Relaxed surfaces of LaAg2Mg4 (I4/mmm)

Miller indices refer to the conventional cell with roughly a = 7.5 Å, c = 5.6 Å. A slab's termination, or an adsorbate's site, needn't be the most stable one. Unless it was free, the lattice is the bulk crystal's, which may come from another functional.

A (110) slab (6 Ag, 3 La and 12 Mg atoms), relaxed in r2SCAN with the first 7 atoms held:
21
Lattice="5.7442 0 0 2.8721 5.2044 0 0 0 29.2159" pbc="T T F"
Mg 2.872 0 13.024
Ag 1.436 2.602 13.589
Ag 4.308 2.602 13.589
Mg 0 0 14.154
La 2.872 0 16.191
Mg 5.744 2.037 16.191
Mg 2.872 3.167 16.191
Mg 0 0 7.55
Mg 2.872 0 8.6
Ag 1.436 2.602 8.704
Ag 4.308 2.602 8.704
La 0 0 10.644
Mg 2.872 1.972 11.062
Mg 5.744 3.232 11.062
Mg 0 0 18.321
Ag 1.436 2.602 18.747
Ag 4.308 2.602 18.747
Mg 2.872 0 19.363
Mg 2.872 1.961 21.399
Mg 5.744 3.243 21.399
La 0 0 21.595
